Relaxed structures from a DFT study of the reaction Si-CH3 + CH3OH → Si-OCH3 + CH4 of one molecule with one Si-CH3 bond in hydrogenated amorphous silicon carbonitride (SiCN:H) with 39% H (modelled as Si36N22C28H54)

They can include metastable forms, forms that only their symmetry keeps from distorting, and reference structures, such as a clean host or a free molecule. Many lattices were held, and may come from another functional. Learned potentials proposed many of the starting structures, and made any amorphous part.

A cell of the film after the reaction, with the volatile product taken out (28 C, 54 H, 22 N, 1 O and 36 Si atoms), relaxed in r2SCAN+rVV10:
141
Lattice="11.2505 -0.0813 -0.3651 -0.0861 11.3931 0.3412 -0.3669 0.3356 11.7494" pbc="T T T"
Si 11.043 8.134 -0.034
H 3.62 0.914 0.055
H 6.073 1.499 0.145
C 10.016 3.173 0.1
H 0.077 5.914 0.217
Si 4.085 6.427 0.177
Si 2.603 8.785 0.192
Si 5.504 9.103 0.208
H 9.327 9.697 0.25
N 9.545 8.747 0.525
H 9.218 2.734 0.713
H 10.927 3.233 0.706
N 1.07 9.374 0.702
Si 8.23 7.617 0.768
N 2.706 7.212 0.879
N 0.06 6.598 0.973
N 3.996 9.534 1.002
H 6.13 5.295 1.092
C 7.928 0.016 1.336
C 5.266 5.805 1.537
C 6.689 8.454 1.479
H 8.921 11.264 1.536
H 9.708 6.272 1.861
H 7.834 0.876 2.013
Si 1.433 6.804 1.981
H 4.699 5.043 2.091
N 8.796 6.668 2.114
Si 1.013 9.663 2.393
H 9.408 9.453 2.625
Si 7.185 9.902 2.599
H 0.024 10.734 2.623
Si 5.826 7.201 2.683
H 11.065 4.73 2.814
Si 4.028 9.424 2.777
H 5.454 0.072 2.886
N 0.638 8.077 2.958
H 2.098 1.225 3.103
N 2.224 5.788 3.102
H 4.261 3.092 3.217
N 2.492 10.044 3.226
H 9.774 1.148 3.381
H 9.472 4.282 3.396
N 4.303 7.776 3.428
C 5.522 10.39 3.406
H 1.855 4.926 3.5
C 8.722 9.325 3.482
C 10.537 4.304 3.669
Si 8.675 7.458 3.684
H 10.864 3.269 3.789
N 6.993 7.088 3.992
C 1.954 1.017 4.168
H 5.396 2.153 4.219
C 4.536 2.836 4.249
C 9.443 0.744 4.343
Si 3.155 6.721 4.269
H 0.953 1.381 4.425
H 6.164 5.01 4.429
H 8.386 1.009 4.48
H 5.554 10.255 4.497
Si 0.413 8.099 4.664
Si 9.618 10.283 4.779
Si 1.892 10.61 4.768
H 6.603 7.082 4.93
C 10.114 7.085 4.947
H 10.005 1.257 5.135
Si 3.085 2.091 5.13
Si 5.071 4.379 5.181
Si 10.61 5.301 5.248
N 2.002 7.602 5.236
C 0.181 9.931 5.164
N 2.007 3.4 5.373
N 3.745 5.525 5.403
H 1.087 3.055 5.633
H 8.359 4.67 5.931
Si 2.409 4.753 6.321
C 9.353 4.589 6.394
H 8.001 9.38 6.396
C 9.082 9.597 6.445
N 0.842 5.387 6.541
C 2.526 10.116 6.452
H 6.504 3.068 6.618
H 9.555 3.521 6.573
H 5.12 10.834 6.564
N 3.638 1.481 6.697
Si 9.988 7.948 6.676
C 5.68 3.768 6.85
Si 2.213 8.216 6.831
H 6.858 6.161 6.928
Si 0.721 10.118 6.984
Si 3.82 11.127 7.242
H 0.762 6.082 7.289
H 9.01 0.689 7.398
H 4.355 7.586 7.48
C 0.521 8.353 7.644
Si 4.309 2.807 7.687
H 6.487 8.491 7.792
Si 6.443 5.114 7.919
Si 9.4 10.679 7.928
C 3.114 4.268 7.977
N 9.121 7.139 7.987
C 3.413 7.551 8.048
Si 9.349 5.392 8.07
H 6.491 11.29 8.28
H 2.23 3.922 8.539
C 0.021 10.802 8.58
H 0.431 0.365 8.663
N 6.134 8.7 8.726
H 10.64 5.083 8.755
H 6.127 1.888 8.869
Si 3.683 5.816 8.916
N 3.902 10.578 8.889
H 8.081 3.546 8.955
C 7.92 4.636 8.959
C 5.071 1.98 9.149
N 5.423 5.926 9.065
Si 6.704 10.256 9.322
Si 3.593 8.878 9.398
Si 0.539 9.087 9.364
C 8.517 9.908 9.376
Si 8.955 8.055 9.502
Si 4.412 0.347 9.779
Si 6.013 7.376 9.858
H 5.04 2.679 9.996
N 10.618 8.26 10.024
N 2.062 9.067 10.21
H 9.036 10.39 10.212
H 2.555 1.816 10.277
H 7.705 1.517 10.598
Si 7.888 5.249 10.714
C 3.059 5.537 10.667
H 1.961 5.555 10.713
C 7.719 7.125 10.725
C 2.95 0.933 10.802
C 4.607 8.073 10.832
H 3.366 4.5 10.873
C 5.812 10.842 10.909
H 9.837 2.851 10.99
H 2.04 11.62 11.246
O 9.311 4.82 11.43
Si 6.736 0.833 11.505
H 6.809 4.582 11.492

A cell of the film after the reaction, with the volatile product taken out (28 C, 54 H, 22 N, 1 O and 36 Si atoms), relaxed in r2SCAN+rVV10:
141
Lattice="11.2505 -0.0813 -0.3651 -0.0861 11.3931 0.3412 -0.3669 0.3356 11.7494" pbc="T T T"
C 10.061 3.179 0.038
Si 11.04 8.136 -0.031
H 3.619 0.916 0.059
H 6.07 1.5 0.147
H 0.073 5.917 0.22
Si 4.082 6.428 0.18
Si 2.6 8.786 0.194
Si 5.501 9.104 0.211
H 9.324 9.698 0.251
N 9.542 8.748 0.528
H 10.983 3.237 0.627
H 9.285 2.7 0.652
N 1.067 9.375 0.704
Si 8.228 7.618 0.77
N 2.704 7.213 0.881
N 0.058 6.601 0.976
N 3.994 9.535 1.005
H 6.128 5.296 1.094
C 7.925 0.018 1.338
C 5.264 5.806 1.539
C 6.686 8.455 1.481
H 8.918 11.265 1.538
H 9.706 6.274 1.862
H 7.831 0.878 2.015
Si 1.431 6.805 1.983
H 4.697 5.044 2.094
N 8.794 6.668 2.116
Si 1.01 9.665 2.396
H 9.406 9.455 2.627
Si 7.183 9.903 2.601
H 0.022 10.737 2.625
Si 5.823 7.202 2.686
H 11.058 4.734 2.812
Si 4.026 9.424 2.779
H 5.451 0.073 2.888
N 0.636 8.079 2.961
H 2.101 1.223 3.104
N 2.222 5.79 3.104
H 4.261 3.091 3.219
N 2.489 10.044 3.229
H 9.774 1.149 3.384
H 9.469 4.277 3.399
N 4.301 7.777 3.43
C 5.52 10.391 3.409
H 1.852 4.928 3.502
C 8.72 9.326 3.484
C 10.534 4.305 3.668
Si 8.673 7.459 3.686
H 10.869 3.272 3.788
N 6.991 7.089 3.994
C 1.954 1.018 4.169
H 5.395 2.154 4.223
C 9.44 0.746 4.346
C 4.535 2.837 4.252
Si 3.152 6.721 4.271
H 0.952 1.383 4.423
H 6.162 5.012 4.433
H 8.383 1.009 4.477
H 5.551 10.257 4.5
Si 0.411 8.1 4.667
Si 9.615 10.284 4.781
Si 1.89 10.611 4.771
H 6.602 7.082 4.932
C 10.112 7.086 4.949
H 9.999 1.258 5.14
Si 3.084 2.091 5.132
Si 5.069 4.38 5.183
Si 10.606 5.302 5.248
N 2 7.603 5.239
C 0.178 9.932 5.167
N 2.006 3.4 5.374
N 3.742 5.526 5.405
H 1.085 3.054 5.635
H 8.354 4.673 5.931
Si 2.406 4.754 6.323
C 9.349 4.59 6.394
H 7.998 9.381 6.397
C 9.079 9.598 6.447
N 0.839 5.387 6.542
C 2.524 10.117 6.455
H 6.501 3.068 6.621
H 9.549 3.522 6.573
H 5.117 10.834 6.567
N 3.636 1.482 6.699
Si 9.985 7.949 6.678
Si 2.21 8.216 6.834
C 5.677 3.768 6.853
H 6.854 6.162 6.93
Si 0.719 10.119 6.987
Si 3.817 11.127 7.245
H 0.758 6.082 7.29
H 9.007 0.69 7.401
H 4.352 7.587 7.484
C 0.518 8.354 7.647
Si 4.305 2.808 7.689
H 6.485 8.492 7.795
Si 6.44 5.115 7.921
Si 9.397 10.679 7.93
C 3.111 4.269 7.979
N 9.118 7.139 7.989
Si 9.345 5.392 8.07
C 3.41 7.552 8.051
H 6.488 11.291 8.283
H 2.227 3.923 8.541
C 0.017 10.803 8.582
H 0.427 0.366 8.666
N 6.131 8.701 8.729
H 10.638 5.083 8.753
H 6.123 1.889 8.872
Si 3.68 5.816 8.919
N 3.899 10.579 8.892
H 8.077 3.547 8.957
C 7.917 4.636 8.96
N 5.421 5.926 9.068
C 5.067 1.981 9.152
Si 6.701 10.256 9.325
Si 3.59 8.879 9.4
Si 0.536 9.088 9.367
C 8.514 9.909 9.379
Si 8.952 8.056 9.505
Si 4.409 0.348 9.783
Si 6.011 7.377 9.86
H 5.035 2.68 9.999
N 10.615 8.261 10.027
N 2.059 9.068 10.213
H 9.033 10.391 10.214
H 2.552 1.817 10.281
H 7.702 1.518 10.6
Si 7.889 5.251 10.715
C 3.058 5.537 10.671
H 1.96 5.55 10.718
C 7.717 7.126 10.728
C 2.947 0.935 10.806
C 4.605 8.074 10.835
H 9.878 2.891 10.901
H 3.369 4.501 10.876
C 5.809 10.843 10.911
H 2.037 11.622 11.253
O 9.319 4.831 11.423
Si 6.733 0.834 11.507
H 6.816 4.58 11.498

A cell of the film after the gas was taken out (28 C, 54 H, 22 N and 36 Si atoms), relaxed in r2SCAN+rVV10:
140
Lattice="11.2505 -0.0813 -0.3651 -0.0861 11.3931 0.3412 -0.3669 0.3356 11.7494" pbc="T T T"
Si 6.979 0.519 -0.081
H 9.15 2.939 0.051
C 9.424 4.002 0.076
Si 10.903 8.168 0.129
H 3.494 0.932 0.231
H 5.965 1.542 0.291
H 0.098 6.015 0.3
Si 3.946 6.45 0.345
Si 2.463 8.809 0.358
Si 5.365 9.125 0.377
H 9.195 9.728 0.451
N 9.407 8.768 0.696
Si 8.091 7.638 0.936
N 0.93 9.4 0.869
N 2.557 7.231 1.038
H 9.501 4.306 1.121
N -0.078 6.61 1.11
N 3.855 9.553 1.17
H 5.972 5.307 1.283
C 7.789 0.041 1.508
C 5.114 5.832 1.719
C 6.55 8.476 1.651
H 8.783 11.293 1.716
H 9.597 6.342 2.048
Si 1.289 6.828 2.147
H 7.69 0.906 2.178
H 4.533 5.084 2.278
N 8.666 6.696 2.289
Si 0.866 9.684 2.561
H 9.265 9.479 2.801
Si 7.043 9.928 2.77
H -0.127 10.752 2.79
Si 5.68 7.229 2.857
Si 3.883 9.449 2.945
H 5.309 0.099 3.048
H 10.941 4.725 3.007
N 0.484 8.094 3.121
H 1.955 1.251 3.269
N 2.078 5.816 3.27
H 4.115 3.114 3.379
N 2.343 10.063 3.394
H 9.626 1.177 3.557
H 9.333 4.316 3.589
N 4.157 7.805 3.598
C 5.376 10.418 3.572
H 1.72 4.946 3.661
C 8.578 9.351 3.657
C 10.397 4.322 3.863
Si 8.531 7.485 3.861
H 10.702 3.282 3.996
N 6.849 7.116 4.163
C 1.811 1.043 4.335
H 5.251 2.178 4.381
C 4.391 2.861 4.412
Si 3.01 6.747 4.436
C 9.297 0.771 4.519
H 0.809 1.407 4.59
H 6.021 5.031 4.586
H 8.239 1.032 4.655
H 5.407 10.287 4.664
Si 0.268 8.123 4.833
Si 1.747 10.636 4.935
Si 9.474 10.31 4.952
H 6.466 7.074 5.102
C 9.971 7.109 5.122
H 9.857 1.283 5.312
Si 2.942 2.117 5.296
Si 4.93 4.403 5.341
C 0.037 9.956 5.331
Si 10.475 5.329 5.433
N 1.858 7.63 5.402
N 1.866 3.427 5.541
N 3.605 5.551 5.567
H 0.945 3.083 5.802
H 8.236 4.663 6.131
Si 2.273 4.779 6.49
C 9.235 4.608 6.589
H 7.859 9.407 6.57
C 8.94 9.624 6.619
C 2.383 10.144 6.619
N 0.71 5.419 6.719
H 4.979 10.857 6.731
H 6.366 3.094 6.775
H 9.46 3.547 6.776
Si 9.845 7.976 6.85
N 3.499 1.507 6.862
C 5.542 3.792 7.008
Si 2.071 8.244 6.997
H 6.733 6.177 7.076
Si 0.578 10.145 7.151
Si 3.679 11.153 7.41
H 0.634 6.114 7.467
H 8.868 0.714 7.575
H 4.213 7.616 7.644
C 0.38 8.38 7.812
Si 4.175 2.832 7.851
H 6.341 8.519 7.961
C 2.982 4.293 8.143
Si 6.307 5.141 8.074
Si 9.259 10.704 8.103
N 8.977 7.168 8.16
C 3.271 7.58 8.213
Si 9.204 5.424 8.258
H 6.355 11.313 8.451
H 2.098 3.947 8.706
C -0.119 10.83 8.748
H 0.291 0.394 8.83
N 5.997 8.727 8.899
H 5.995 1.912 9.032
H 10.492 5.136 8.964
H 7.945 3.57 9.109
C 7.773 4.657 9.129
Si 3.551 5.844 9.076
N 3.763 10.605 9.057
N 5.287 5.965 9.206
C 4.938 2.005 9.312
Si 0.402 9.117 9.53
Si 6.567 10.28 9.495
Si 3.458 8.903 9.565
C 8.379 9.932 9.553
Si 8.813 8.078 9.678
Si 4.278 0.374 9.947
Si 5.882 7.397 10.027
H 4.909 2.706 10.158
N 10.482 8.286 10.19
N 1.925 9.095 10.377
H 8.895 10.415 10.39
H 2.43 1.852 10.459
H 7.6 1.512 10.76
C 2.937 5.555 10.832
Si 7.688 5.224 10.907
H 1.839 5.55 10.876
C 7.588 7.139 10.901
C 2.821 0.962 10.975
H 3.263 4.523 11.034
C 4.47 8.094 11.001
C 5.674 10.867 11.079
H 10.04 4.426 11.354
H 1.906 11.653 11.415
H 6.44 4.718 11.539

A cell of the film with the gas or its products, at a minimum along the reaction's path (29 C, 58 H, 22 N, 1 O and 36 Si atoms), relaxed in r2SCAN+rVV10:
146
Lattice="11.5693 0.2679 -0.4327 0.2692 11.4984 0.0281 -0.4302 0.0328 11.6362" pbc="T T T"
C 7.839 10.989 0.048
H 8.24 3.309 0.239
Si 8.79 0.899 0.27
C 5.34 6.789 0.26
N 4.941 2.893 0.356
H 0.386 3.377 0.536
H 0.414 5.28 0.469
H 3.537 9.645 0.641
C 0.169 2.332 0.744
H 11.386 8.372 0.663
Si 3.394 3.584 0.9
C 7.992 2.506 0.954
Si 3.643 6.699 1.02
H 6.115 6.748 1.033
H 4.746 10.727 1.028
Si 1.746 1.416 1.147
H 11.003 2.622 1.114
C 0.701 8.752 1.071
Si 0.324 10.583 1.143
C 5.021 0.158 1.188
Si 6.256 2.985 1.53
C 10.414 11.698 1.533
H 10.683 1.096 1.842
Si 6.947 10.916 1.752
N 1.761 11.325 1.795
H 8.561 2.761 1.867
H 6.392 4.415 1.915
C 3.336 5.106 1.906
C 2.887 2.309 2.227
H 4.035 8.819 2.253
H 11.54 6.757 2.358
C 3.437 7.918 2.437
H 4.256 4.964 2.502
Si 4.288 1.143 2.562
Si 1.624 8.335 2.653
N 6.24 9.665 2.786
N 7.763 0.235 2.907
N 5.7 2.098 2.946
H 6.836 8.881 3.057
Si 9.664 11.155 3.176
C 0.885 6.777 3.32
H 9.638 9.667 3.255
Si 2.094 5.365 3.372
Si 2.086 11.214 3.475
H 5.601 6.634 3.601
N 1.122 3.991 3.847
N 1.426 9.658 3.769
Si 6.853 1.282 3.948
Si 2.064 2.537 3.86
C 3.888 11.461 3.89
Si 4.269 7.197 3.984
N 1.011 1.144 4.093
Si 5.306 10.246 4.19
H 0.607 6.907 4.375
H 7.103 3.385 4.503
N 7.712 2.575 4.642
H 10.758 5.617 4.615
N 3.312 5.792 4.597
H 1.159 9.366 4.697
Si 11.339 1.48 4.85
N 10.47 2.985 4.833
N 10.49 11.63 4.753
H 5.42 4.294 4.919
C 5.878 0.224 5.114
C 4.712 8.67 5.118
Si -0.043 4.103 5.175
H 8.469 5.422 5.196
H 9.498 8.54 5.215
Si 4.139 0.933 5.421
C 3.204 2.65 5.396
Si 4.036 4.411 5.452
Si 8.94 3.048 5.742
H 3.832 8.964 5.709
H 5.478 8.334 5.835
H 8.305 9.639 5.935
H 6.757 11.552 6.038
C 8.569 4.84 6.118
C 9.306 9.209 6.06
H 1.492 10.047 6.183
Si 10.621 10.528 6.191
H 0.76 8.421 6.265
N 0.912 4.098 6.626
H 7.615 4.899 6.657
H 9.338 5.317 6.736
C 0.759 9.424 6.716
N 0.699 1.345 6.754
Si 1.877 2.665 6.826
H 1.467 4.947 6.752
N 3.786 0.168 6.915
H 9.299 8.603 6.973
H 4.456 10.728 6.974
N 4.049 4.825 7.128
N 8.722 2.253 7.312
H 4.131 5.803 7.386
H 8.356 3.029 7.882
C 10.591 11.405 7.872
H 5.486 2.811 7.973
H 7.007 11.137 7.964
Si 0.29 0.745 8.308
H 2.85 8.542 8.264
Si 8.799 0.882 8.388
C 2.786 2.506 8.441
Si 4.291 3.623 8.35
Si 1.631 9.404 8.364
Si 3.264 0.671 8.459
H 8.077 6.541 8.511
H 0.789 6.025 8.658
N 7.736 11.277 8.656
C 2.015 11.163 8.85
H -0.219 4.63 9.037
H 10.868 6.56 9.108
H 9.25 8.529 9.137
H 5.539 1.034 9.287
H 6.708 5.766 9.341
O 8.413 4.66 9.378
H 9.374 4.786 9.36
C 0.136 5.593 9.424
C 7.784 5.944 9.385
Si 10.874 10.26 9.392
N 0.16 2.067 9.499
H 4.574 4.322 9.621
N 0.581 8.78 9.631
C 4.642 0.597 9.733
H 6.617 9.216 9.751
C 9.361 9.292 9.921
Si 1.762 2.578 10.016
Si 7.735 10.168 10.026
H 5.153 11.038 9.951
H 8.501 2.552 10.093
C 8.981 1.564 10.162
H 8.013 6.502 10.301
Si 10.779 1.725 10.417
H 3.549 9.343 10.586
Si 1.884 11.155 10.681
H 9.599 8.75 10.843
Si 1.036 5.415 11.04
C 0.027 11.18 11.049
N 1.981 3.957 11.078
C 2.289 1.263 11.221
H 5.058 5.974 11.218
Si 1.337 8.409 11.189
H 6.586 11.594 11.231
H 5.047 7.746 11.326
C 2.732 9.611 11.264
Si 4.125 1.281 11.401
N 1.975 6.817 11.394

A cell of the film with the gas or its products, at a minimum along the reaction's path (29 C, 58 H, 22 N, 1 O and 36 Si atoms), relaxed in r2SCAN+rVV10:
146
Lattice="11.5693 0.2679 -0.4327 0.2692 11.4984 0.0281 -0.4302 0.0328 11.6362" pbc="T T T"
C 7.852 10.998 0.045
H 8.258 3.31 0.231
Si 8.803 0.909 0.261
N 4.956 2.915 0.337
C 5.352 6.812 0.253
H 0.394 5.305 0.377
H 0.396 3.394 0.517
H 3.548 9.667 0.636
C 0.18 2.35 0.731
H 11.398 8.389 0.653
C 8.003 2.514 0.947
Si 3.403 3.602 0.886
Si 3.652 6.715 1.014
H 6.129 6.718 1.019
H 4.76 10.747 1.017
Si 1.755 1.433 1.134
H 11.015 2.64 1.101
C 0.712 8.77 1.064
Si 0.334 10.599 1.135
C 5.034 0.179 1.178
Si 6.268 2.999 1.516
C 10.424 11.713 1.527
Si 6.958 10.937 1.747
H 10.692 1.113 1.834
N 1.771 11.343 1.785
H 8.57 2.767 1.862
H 6.413 4.434 1.889
C 3.346 5.121 1.897
C 2.896 2.326 2.213
H 4.043 8.836 2.246
H 11.549 6.775 2.333
C 3.447 7.935 2.429
H 4.263 4.975 2.497
Si 4.297 1.162 2.551
Si 1.633 8.351 2.644
N 6.25 9.686 2.78
N 7.771 0.26 2.903
N 5.707 2.122 2.933
H 6.846 8.901 3.049
H 9.634 9.683 3.24
Si 9.669 11.171 3.168
C 0.89 6.791 3.304
Si 2.097 5.38 3.359
Si 2.095 11.231 3.465
H 5.607 6.649 3.598
Si 2.068 2.554 3.846
N 1.122 4.005 3.83
N 1.437 9.674 3.761
Si 6.861 1.312 3.942
C 3.897 11.48 3.879
Si 4.275 7.215 3.977
N 1.016 1.16 4.082
Si 5.316 10.267 4.183
H 0.602 6.916 4.358
H 7.136 3.436 4.452
N 7.716 2.613 4.632
H 10.751 5.623 4.596
N 3.313 5.809 4.585
H 1.162 9.385 4.688
N 10.5 11.636 4.744
Si 11.343 1.49 4.84
N 10.47 2.992 4.831
H 5.423 4.315 4.912
C 5.887 0.251 5.106
C 4.72 8.689 5.11
Si -0.044 4.112 5.16
H 9.506 8.553 5.198
H 8.493 5.475 5.306
Si 4.145 0.953 5.409
C 3.208 2.667 5.383
Si 4.037 4.429 5.438
Si 8.942 3.061 5.746
H 3.84 8.985 5.701
H 5.485 8.353 5.828
H 8.314 9.653 5.916
C 9.312 9.219 6.045
H 6.763 11.582 6.032
C 8.6 4.842 6.193
H 1.501 10.05 6.175
Si 10.629 10.535 6.182
H 0.767 8.424 6.263
N 0.916 4.105 6.604
N 0.704 1.349 6.742
H 1.467 4.955 6.735
C 0.767 9.43 6.71
Si 1.876 2.673 6.809
H 7.663 4.893 6.762
H 9.391 5.27 6.82
N 3.789 0.183 6.901
H 9.299 8.608 6.954
H 4.459 10.743 6.957
N 4.044 4.84 7.116
N 8.683 2.229 7.295
H 4.152 5.814 7.38
H 8.174 2.956 7.818
H 5.474 2.803 7.926
C 10.6 11.413 7.864
H 7.018 11.13 7.966
Si 0.299 0.753 8.3
Si 4.285 3.618 8.31
H 2.861 8.552 8.257
Si 3.27 0.681 8.447
Si 8.804 0.878 8.384
C 2.785 2.515 8.425
Si 1.641 9.413 8.357
H 1.002 5.973 8.601
N 7.746 11.27 8.659
C 2.025 11.172 8.841
H 11.055 6.667 8.941
H -0.169 4.692 8.964
H 9.259 8.53 9.125
H 5.55 1.049 9.272
C 0.262 5.629 9.331
Si 10.883 10.269 9.387
N 0.169 2.075 9.486
O 7.381 4.415 9.473
H 4.588 4.302 9.592
H 7.603 6.499 9.585
N 0.594 8.796 9.627
C 4.652 0.614 9.719
H 9.08 5.506 9.708
H 6.454 4.408 9.76
H 6.623 9.216 9.764
C 9.373 9.289 9.915
H 5.165 11.056 9.937
Si 1.767 2.593 10.003
C 8.03 5.576 9.998
Si 7.746 10.165 10.03
H 8.497 2.557 10.07
C 8.989 1.575 10.153
Si 10.784 1.743 10.404
H 3.562 9.361 10.581
Si 1.892 11.169 10.671
H 9.616 8.74 10.831
Si 1.058 5.437 10.99
C 0.034 11.196 11.041
N 1.997 3.974 11.062
H 7.967 5.614 11.094
C 2.3 1.279 11.208
H 5.051 6.031 11.165
Si 1.35 8.426 11.184
H 6.599 11.599 11.221
C 2.744 9.629 11.259
Si 4.136 1.298 11.387
N 1.99 6.835 11.39
H 5.073 7.794 11.366

A cell of the film with the gas or its products, at a minimum along the reaction's path (29 C, 58 H, 22 N, 1 O and 36 Si atoms), relaxed in r2SCAN+rVV10:
146
Lattice="11.5693 0.2679 -0.4327 0.2692 11.4984 0.0281 -0.4302 0.0328 11.6362" pbc="T T T"
H 7.019 11.525 -0.171
H 5.443 7.724 -0.059
Si 4.548 1.231 -0.002
N 2.392 6.759 0.003
C 7.846 10.975 0.303
Si 8.789 0.892 0.502
H 8.231 3.305 0.455
C 5.316 6.777 0.476
N 4.926 2.882 0.579
H 0.37 3.353 0.755
H 0.444 5.245 0.789
H 11.382 8.352 0.915
H 3.534 9.63 0.888
C 0.155 2.309 0.966
Si 3.378 3.571 1.134
C 7.983 2.504 1.171
H 6.109 6.709 1.227
H 10.989 2.602 1.335
Si 3.633 6.677 1.261
C 0.696 8.735 1.317
H 4.756 10.716 1.273
C 5.023 0.153 1.429
Si 1.736 1.4 1.379
Si 0.318 10.565 1.384
Si 6.24 2.983 1.742
H 9.02 6.007 1.689
C 10.408 11.692 1.771
Si 6.953 10.929 2.006
N 1.757 11.309 2.031
H 10.685 1.085 2.082
H 8.557 2.766 2.079
H 6.391 4.415 2.117
C 3.324 5.087 2.153
H 9.073 7.664 2.357
C 2.872 2.298 2.461
C 8.754 6.634 2.544
H 4.034 8.804 2.491
H 11.539 6.748 2.592
H 4.242 4.939 2.749
H 7.674 6.599 2.695
C 3.438 7.902 2.677
Si 4.284 1.142 2.796
Si 1.624 8.319 2.897
N 6.261 9.674 3.041
N 7.759 0.275 3.154
N 5.69 2.114 3.167
H 6.857 8.885 3.299
H 9.25 6.259 3.441
Si 9.651 11.159 3.418
H 9.59 9.674 3.49
Si 2.079 5.352 3.625
C 0.878 6.765 3.565
Si 2.094 11.2 3.709
H 5.596 6.618 3.85
N 1.437 9.645 4.011
Si 2.054 2.53 4.1
N 1.106 3.978 4.112
C 3.896 11.457 4.127
Si 6.841 1.332 4.192
Si 4.266 7.188 4.227
N 1.016 1.126 4.326
H 7.407 3.51 4.395
Si 5.32 10.253 4.435
H 0.586 6.895 4.617
N 3.304 5.786 4.843
N 7.688 2.654 4.875
H 10.745 5.599 4.891
H 1.166 9.358 4.939
N 10.512 11.594 4.983
Si 11.356 1.442 5.087
N 10.476 2.939 5.09
H 5.409 4.276 5.16
C 5.885 0.26 5.36
H 9.504 8.507 5.448
C 4.724 8.669 5.358
Si -0.058 4.088 5.455
C 3.196 2.639 5.634
Si 4.132 0.933 5.66
Si 4.029 4.401 5.692
Si 8.96 2.956 5.976
H 3.849 8.965 5.956
H 5.491 8.325 6.071
H 8.311 9.63 6.124
C 9.303 9.189 6.282
H 6.752 11.593 6.292
O 8.898 4.531 6.439
H 1.501 10.009 6.427
Si 10.628 10.497 6.421
H 0.765 8.386 6.506
N 0.906 4.064 6.895
N 0.711 1.305 6.991
C 0.764 9.389 6.958
N 3.783 0.152 7.148
Si 1.878 2.639 7.069
H 1.44 4.92 7.05
H 6.934 4.885 7.059
H 9.271 8.593 7.2
H 4.471 10.72 7.204
N 8.486 1.947 7.349
H 7.491 2.206 7.411
N 4.045 4.804 7.373
C 7.971 5.073 7.368
H 8.134 6.154 7.412
H 4.111 5.781 7.641
C 10.602 11.369 8.112
H 5.471 2.772 8.179
H 7.165 10.86 8.155
H 8.129 4.648 8.368
Si 0.305 0.703 8.546
H 2.856 8.506 8.505
Si 8.781 0.791 8.616
Si 4.287 3.596 8.585
Si 1.638 9.368 8.607
Si 3.268 0.642 8.699
C 2.788 2.478 8.682
H 0.657 5.963 8.926
N 7.725 11.202 8.932
H 11.189 4.876 8.969
C 2.024 11.127 9.092
H 9.243 8.485 9.38
H 5.547 0.979 9.524
H 10.79 6.543 9.458
Si 10.878 10.221 9.636
N 0.159 2.031 9.723
C 0.039 5.564 9.735
H 4.609 4.275 9.857
N 0.588 8.752 9.873
C 4.641 0.567 9.974
H 6.627 9.152 10.063
Si 1.754 2.559 10.249
C 9.374 9.234 10.176
H 5.14 11.007 10.203
H 8.49 2.534 10.277
Si 7.747 10.105 10.318
C 8.967 1.546 10.368
Si 10.77 1.701 10.636
H 3.542 9.323 10.833
Si 1.879 11.13 10.922
H 9.637 8.669 11.077
N 1.967 3.938 11.312
Si 1.006 5.391 11.305
C 0.015 11.156 11.287
H 5.021 5.992 11.395
Si 1.333 8.383 11.436
C 2.282 1.243 11.455
C 2.726 9.589 11.513
